Relaxed crystal structures

Cs2NaVI6 (C2/m), relaxed in r2SCAN+rVV10:
{"group": "C2/m", "cell": {"a": 13.925, "b": 8.108, "c": 7.233, "beta": 95.6}, "sites": [["Cs", "4i", 0.3291, 0, 0.2561], ["Na", "2a", 0, 0, 0], ["V", "2c", 0, 0, 0.5], ["I", "4i", 0.1672, 0, 0.7531], ["I", "8j", 0.082, 0.2464, 0.296]]}

NaVF3 (Pnma), relaxed in r2SCAN+rVV10:
{"group": "Pbnm", "cell": {"a": 5.4, "b": 5.671, "c": 7.775}, "sites": [["Na", "4c", 0.9809, 0.0639, 0.25], ["V", "4b", 0, 0.5, 0], ["F", "4c", 0.1213, 0.4472, 0.25], ["F", "8d", 0.6898, 0.3046, 0.0627]]}

Na2V2OSe2 (I4/mmm), relaxed in r2SCAN+rVV10:
{"group": "I4/mmm", "cell": {"a": 4.131, "c": 14.269}, "sites": [["V", "4c", 0, 0.5, 0], ["O", "2b", 0, 0, 0.5], ["Se", "4e", 0, 0, 0.1239], ["Na", "4e", 0, 0, 0.3301]]}

Na2V2OS2 (I4/mmm), relaxed in r2SCAN+rVV10:
{"group": "I4/mmm", "cell": {"a": 4.058, "c": 13.666}, "sites": [["V", "4c", 0, 0.5, 0], ["O", "2b", 0, 0, 0.5], ["S", "4e", 0, 0, 0.1206], ["Na", "4e", 0, 0, 0.3257]]}

NaV2HSe2 (Amm2), relaxed in r2SCAN+rVV10:
{"group": "Amm2", "cell": {"a": 3.883, "b": 3.901, "c": 14.062}, "sites": [["H", "2a", 0, 0, 0], ["V", "2b", 0.5, 0, -0.0012], ["V", "2a", 0, 0, 0.4989], ["Se", "2b", 0.5, 0, 0.3769], ["Se", "2b", 0.5, 0, 0.6246], ["Na", "2a", 0, 0, 0.2191]]}

NaV2HSe2 (P4/mmm), relaxed in r2SCAN+rVV10:
{"group": "P4/mmm", "cell": {"a": 3.851, "c": 7.093}, "sites": [["V", "2f", 0, 0.5, 0], ["H", "1c", 0.5, 0.5, 0], ["Se", "2g", 0, 0, 0.2482], ["Na", "1d", 0.5, 0.5, 0.5]]}

NaV2HTe2 (P4/mmm), relaxed in r2SCAN+rVV10:
{"group": "P4/mmm", "cell": {"a": 4.006, "c": 7.804}, "sites": [["V", "2f", 0, 0.5, 0], ["H", "1c", 0.5, 0.5, 0], ["Te", "2g", 0, 0, 0.2493], ["Na", "1d", 0.5, 0.5, 0.5]]}

NaV2HS2 (P4/mmm), relaxed in r2SCAN+rVV10:
{"group": "P4/mmm", "cell": {"a": 3.761, "c": 6.713}, "sites": [["V", "2f", 0, 0.5, 0], ["H", "1c", 0.5, 0.5, 0], ["S", "2g", 0, 0, 0.243], ["Na", "1d", 0.5, 0.5, 0.5]]}

NaV2HSe2 (C2/m), relaxed in r2SCAN+rVV10:
{"group": "C2/m", "cell": {"a": 5.525, "b": 5.419, "c": 7.106, "beta": 97.02}, "sites": [["Na", "2a", 0, 0, 0], ["V", "4f", 0.25, 0.25, 0.5], ["H", "2c", 0, 0, 0.5], ["Se", "4i", 0.4625, 0, 0.2517]]}

NaV2HSe2 (C2/m), relaxed in HSE06:
{"group": "C2/m", "cell": {"a": 5.626, "b": 5.524, "c": 7.203, "beta": 98.56}, "sites": [["Na", "2a", 0, 0, 0], ["V", "4f", 0.25, 0.25, 0.5], ["H", "2c", 0, 0, 0.5], ["Se", "4i", 0.4548, 0, 0.2559]]}
